Relaxed structures: Pm-3m TmMg(100) on Pbcn FeAl3Si2(001)

5 cells of TmMg(100) on 2 of FeAl3Si2(001), with [02-1] along [110]; the film is strained by +1.8% and +1.8% in the plane and −2.1% along its normal. The learned potential PET-MAD placed the film on the substrate, for up to three pairs of terminations. DFT then relaxed up to 6 Å on each side of the interface, with the rest of the substrate held and the rest of the film rigid, and the same atoms of each slab alone.

The interface (36 Al, 12 Fe, 20 Mg, 24 Si and 20 Tm atoms), relaxed in r2SCAN+rVV10:
112
Lattice="6.0116 6.0138 0 -6.0116 6.0138 0 0 0 43.2" pbc="T T F"
Al 2.734 3.013 7.335
Al 2.734 9.027 7.335
Al -0.86 2.199 8.556
Al -2.071 5.255 8.576
Al 3.941 5.255 8.576
Al -0.86 8.213 8.556
Si -3.983 7.021 8.826
Si 2.029 7.021 8.826
Si 0.917 4.112 8.877
Si 0.917 10.126 8.877
Fe 0.021 0.113 9.677
Fe -3.004 3.127 9.747
Fe 3.007 3.127 9.747
Fe 0.021 6.127 9.677
Si -2.005 7.1 10.536
Si 4.006 7.1 10.536
Si -1.008 4.065 10.556
Si -1.008 10.079 10.556
Al 0.827 2.229 10.723
Al 0.827 8.243 10.723
Al -3.785 5.239 10.761
Al 2.227 5.239 10.761
Al 2.987 2.997 12.035
Al 0.003 6.006 12.004
Al 2.987 9.011 12.035
Al 0.003 12.02 12.004
Al -0.843 3.808 13.298
Al -2.163 6.815 13.298
Al 3.848 6.815 13.298
Al -0.843 9.822 13.298
Si 0.983 1.973 13.466
Si -3.989 4.98 13.466
Si 2.023 4.98 13.466
Si 0.983 7.987 13.466
Fe 0 5.945 14.362
Fe -3.006 8.952 14.362
Fe 3.006 8.952 14.362
Fe 0 11.959 14.362
Si -0.983 1.973 15.258
Si -2.023 4.98 15.258
Si 3.989 4.98 15.258
Si -0.983 7.987 15.258
Al 0.843 3.808 15.426
Al -3.848 6.815 15.426
Al 2.163 6.815 15.426
Al 0.843 9.822 15.426
Al -2.961 3.048 16.702
Al -5.979 6.044 16.724
Al -0.015 5.998 16.727
Al -2.991 9.011 16.702
Al -0.836 2.215 18.002
Al 3.875 5.233 17.951
Al -0.858 8.173 18.038
Si 0.911 3.972 18.129
Al -2.202 5.287 18.051
Si 2.026 7.082 18.114
Si 1.033 10.09 18.145
Si -4.003 7.068 18.212
Fe -2.949 3.143 19.001
Fe 3.011 3.096 18.997
Fe -0.065 0.071 19.07
Fe -0.017 6.109 19.066
Si -0.88 10.012 19.831
Al 2.105 5.176 19.861
Si 3.962 7.207 19.941
Si -0.99 4.155 19.963
Si -2.004 7.109 20.109
Al 1.11 8.274 20.079
Al -4.015 5.2 20.208
Al 0.855 2.051 20.28
Al 3.324 3.335 21.409
Al 2.371 6.579 21.895
Tm 5.323 5.782 22.022
Tm -2.674 3.259 22.136
Tm 0.644 4.232 22.375
Tm -0.26 7.964 22.547
Tm -3.511 6.837 22.679
Mg 3.43 3.491 24.269
Mg -0.232 1.991 24.425
Mg 1.101 10.408 24.406
Mg -1.341 5.487 24.511
Mg 2.264 6.799 24.538
Tm -3.739 6.886 26.237
Tm -0.235 8.053 26.227
Tm -2.574 3.227 26.288
Tm 1.052 4.357 26.318
Tm 4.722 5.607 26.309
Mg -0.154 2.013 28.045
Mg -1.356 5.622 28.045
Mg 2.251 6.824 28.045
Mg -2.558 9.23 28.045
Mg 1.049 10.432 28.045
Tm -2.558 3.216 29.874
Tm 1.049 4.419 29.874
Tm 4.656 5.622 29.874
Tm -3.76 6.824 29.874
Tm -0.154 8.027 29.874
Mg -0.154 2.015 31.738
Mg -1.357 5.623 31.738
Mg 2.25 6.826 31.738
Mg -2.559 9.231 31.738
Mg 1.048 10.434 31.738
Tm -2.559 3.216 33.647
Tm 1.048 4.418 33.647
Tm 4.655 5.621 33.647
Tm -3.762 6.824 33.647
Tm -0.155 8.027 33.647
Mg -0.157 2.015 35.593
Mg -1.359 5.623 35.593
Mg 2.248 6.826 35.593
Mg -2.561 9.231 35.593
Mg 1.046 10.434 35.593

The strained slab of Pm-3m TmMg(100) alone (20 Mg and 20 Tm atoms), relaxed in r2SCAN+rVV10:
40
Lattice="6.0116 6.0138 0 -6.0116 6.0138 0 0 0 26.88" pbc="T T F"
Tm -2.607 3.209 7.157
Tm 1 4.411 7.157
Tm 4.607 5.614 7.157
Tm -3.809 6.817 7.157
Tm -0.202 8.02 7.157
Mg -0.202 2.006 8.883
Mg -1.405 5.614 8.883
Mg 2.202 6.817 8.883
Mg -2.607 9.222 8.883
Mg 1 10.425 8.883
Tm -2.607 3.209 10.681
Tm 1 4.411 10.681
Tm 4.607 5.614 10.681
Tm -3.809 6.817 10.681
Tm -0.202 8.02 10.681
Mg -0.202 2.006 12.479
Mg -1.404 5.614 12.479
Mg 2.202 6.817 12.479
Mg -2.607 9.222 12.479
Mg 1 10.425 12.479
Tm -2.607 3.209 14.309
Tm 1 4.411 14.309
Tm 4.607 5.614 14.309
Tm -3.809 6.817 14.309
Tm -0.202 8.02 14.309
Mg -0.203 2.007 16.173
Mg -1.405 5.616 16.173
Mg 2.202 6.819 16.173
Mg -2.607 9.224 16.173
Mg 1 10.427 16.173
Tm -2.608 3.208 18.081
Tm 0.999 4.411 18.081
Tm 4.606 5.614 18.081
Tm -3.81 6.816 18.081
Tm -0.203 8.019 18.081
Mg -0.205 2.007 20.028
Mg -1.408 5.615 20.028
Mg 2.2 6.818 20.028
Mg -2.61 9.224 20.028
Mg 0.997 10.427 20.028

The interface (36 Al, 12 Fe, 20 Mg, 24 Si and 20 Tm atoms), relaxed in r2SCAN+rVV10:
112
Lattice="6.0116 6.0138 0 -6.0116 6.0138 0 0 0 43.2" pbc="T T F"
Al -0.895 2.239 7.614
Al -2.114 5.245 7.619
Al 3.898 5.245 7.619
Al -0.895 8.252 7.614
Si 0.932 4.057 7.891
Si -3.937 7.062 7.883
Si 2.075 7.062 7.883
Si 0.932 10.071 7.891
Fe 0.033 0.107 8.661
Fe -3.033 3.115 8.662
Fe 2.979 3.115 8.662
Fe 0.033 6.121 8.661
Si -1.007 4.059 9.547
Si -1.998 7.072 9.549
Si 4.014 7.072 9.549
Si -1.007 10.073 9.547
Al 0.799 2.217 9.739
Al -3.803 5.23 9.742
Al 2.209 5.23 9.742
Al 0.799 8.231 9.739
Al 0 5.995 10.983
Al -3.009 9.007 10.983
Al 3.003 9.007 10.983
Al 0 12.009 10.983
Al -0.843 3.808 12.26
Al -2.163 6.815 12.26
Al 3.848 6.815 12.26
Al -0.843 9.822 12.26
Si 0.983 1.973 12.428
Si -3.989 4.98 12.428
Si 2.023 4.98 12.428
Si 0.983 7.987 12.428
Fe 0 5.945 13.324
Fe -3.006 8.952 13.324
Fe 3.006 8.952 13.324
Fe 0 11.959 13.324
Si -0.983 1.973 14.22
Si -2.023 4.98 14.22
Si 3.989 4.98 14.22
Si -0.983 7.987 14.22
Al 0.843 3.808 14.388
Al -3.848 6.815 14.388
Al 2.163 6.815 14.388
Al 0.843 9.822 14.388
Al -2.98 3.014 15.675
Al -0.031 6.012 15.671
Al 5.986 6.024 15.668
Al -2.985 9.024 15.674
Al -0.835 2.207 17.011
Al -2.174 5.214 17.012
Al 3.84 5.206 17.009
Al -0.836 8.217 17.006
Si 0.997 4.045 17.098
Si -4.005 7.051 17.08
Si 1.993 7.055 17.094
Si 0.991 10.052 17.081
Fe -0.051 0.092 17.991
Fe -2.966 3.101 18.011
Fe 3.052 3.098 18.001
Fe -0.051 6.099 17.992
Si -0.852 4.045 18.915
Si -2.121 7.07 18.921
Si 3.832 7.055 18.895
Si -0.868 10.059 18.915
Al 1.072 2.156 19.113
Al -4.048 5.164 19.082
Al 1.94 5.171 19.12
Al 1.028 8.155 19.111
Al -0.244 0.262 20.443
Al -2.783 3.277 20.501
Al 3.258 3.35 20.529
Al -0.255 6.288 20.521
Tm -3.247 6.533 21.553
Tm 0.241 9.504 21.582
Tm 0.357 3.43 21.666
Tm 2.568 6.518 21.683
Mg 5.405 6.5 23.186
Tm -2.438 3.195 23.442
Mg 3.359 3.689 23.644
Mg -0.495 5.977 23.637
Mg -4.03 6.248 24.472
Mg 0.618 8.949 24.56
Tm 0.553 2.954 25.664
Tm 2.093 6.483 25.713
Tm -1.786 7.729 26.126
Tm -0.623 11.338 26.117
Tm -2.909 4.138 26.326
Mg 3.062 4.126 27.811
Mg -0.545 5.329 27.811
Mg -4.152 6.532 27.811
Mg 4.265 7.735 27.811
Mg 0.658 8.937 27.811
Tm 0.658 2.924 29.64
Tm -2.949 4.126 29.64
Tm 1.86 6.532 29.64
Tm -1.747 7.735 29.64
Tm -0.545 11.343 29.64
Mg 3.064 4.126 31.504
Mg -0.543 5.329 31.504
Mg -4.15 6.531 31.504
Mg 4.266 7.734 31.504
Mg 0.659 8.937 31.504
Tm 0.657 2.922 33.413
Tm -2.95 4.125 33.413
Tm 1.86 6.531 33.413
Tm -1.747 7.734 33.413
Tm -0.545 11.342 33.413
Mg 3.064 4.123 35.359
Mg -0.543 5.326 35.359
Mg -4.15 6.529 35.359
Mg 4.266 7.732 35.359
Mg 0.659 8.934 35.359

The interface (36 Al, 12 Fe, 20 Mg, 24 Si and 20 Tm atoms), relaxed in r2SCAN+rVV10:
112
Lattice="6.0116 6.0138 0 -6.0116 6.0138 0 0 0 43.2" pbc="T T F"
Al 2.578 3.066 7.508
Al -5.552 6.054 7.502
Al 0.459 6.054 7.502
Al 2.578 9.08 7.508
Al -0.92 2.245 8.772
Al -2.084 5.256 8.777
Al 3.928 5.256 8.777
Al -0.92 8.259 8.772
Si 0.903 4.074 9.165
Si -3.901 7.087 9.163
Si 2.11 7.087 9.163
Si 0.903 10.088 9.165
Fe 0.028 0.127 9.948
Fe 0.028 6.141 9.948
Fe -3.026 3.136 9.955
Fe 2.985 3.136 9.955
Si -1.04 4.097 10.812
Si -1.962 7.111 10.813
Si 4.05 7.111 10.813
Si -1.04 10.111 10.812
Al 0.774 2.235 11.018
Al -3.777 5.25 11.018
Al 2.235 5.25 11.018
Al 0.774 8.248 11.018
Al 2.981 2.996 12.282
Al -5.992 5.997 12.279
Al 0.02 5.997 12.279
Al 2.981 9.01 12.282
Al -0.843 3.808 13.557
Al -2.163 6.815 13.557
Al 3.848 6.815 13.557
Al -0.843 9.822 13.557
Si 0.983 1.973 13.725
Si -3.989 4.98 13.725
Si 2.023 4.98 13.725
Si 0.983 7.987 13.725
Fe 0 5.945 14.621
Fe -3.006 8.952 14.621
Fe 3.006 8.952 14.621
Fe 0 11.959 14.621
Si -0.983 1.973 15.517
Si -2.023 4.98 15.517
Si 3.989 4.98 15.517
Si -0.983 7.987 15.517
Al 0.847 3.794 15.678
Al -3.856 6.807 15.697
Al 2.189 6.817 15.684
Al 0.819 9.825 15.692
Al -0.009 6.029 16.918
Al -5.978 5.985 17.047
Al -2.997 8.997 16.997
Al 2.967 9.049 16.975
Al -2.206 5.295 18.146
Al -0.887 2.221 18.209
Al -0.724 8.304 18.177
Si 0.976 4.063 18.318
Al 3.844 5.186 18.33
Si 2.015 7.076 18.364
Si -3.967 7.064 18.62
Si 1.009 10.103 18.647
Fe -0.013 6.149 19.179
Fe -2.961 3.121 19.299
Fe 3.008 3.119 19.329
Fe -0.008 0.124 19.425
Si -1.017 4.3 20.097
Si 3.873 7.015 20.087
Si -1.861 7.249 20.127
Si -0.952 9.965 20.233
Al 0.67 2.407 20.252
Al 1.82 5.128 20.361
Al -3.536 5.203 20.508
Al 1.162 7.994 20.518
Tm -1.92 2.812 22.21
Tm -0.391 6.118 22.267
Tm -3.605 7.635 22.303
Tm 3.675 5.249 22.427
Tm 0.752 10.055 22.539
Mg 0.938 3.899 24.139
Mg -2.784 5.226 24.244
Mg 1.928 7.52 24.16
Mg -0.149 0.571 24.261
Mg -1.447 8.661 24.337
Tm -1.572 2.793 25.942
Tm 3.345 5.173 25.961
Tm -0.31 6.288 26.035
Tm 0.894 10 26.046
Tm -3.876 7.603 26.084
Mg -0.303 0.359 27.793
Mg 0.9 3.967 27.793
Mg -2.707 5.17 27.793
Mg 2.102 7.575 27.793
Mg -1.505 8.778 27.793
Tm -1.505 2.764 29.622
Tm 3.304 5.17 29.622
Tm -0.303 6.372 29.622
Tm -3.91 7.575 29.622
Tm 0.9 9.981 29.622
Mg -0.301 0.358 31.486
Mg 0.901 3.966 31.486
Mg -2.706 5.169 31.486
Mg 2.104 7.574 31.486
Mg -1.503 8.777 31.486
Tm -1.506 2.763 33.395
Tm 3.304 5.168 33.395
Tm -0.303 6.371 33.395
Tm -3.91 7.574 33.395
Tm 0.899 9.979 33.395
Mg -0.301 0.356 35.341
Mg 0.901 3.964 35.341
Mg -2.706 5.167 35.341
Mg 2.103 7.572 35.341
Mg -1.504 8.775 35.341
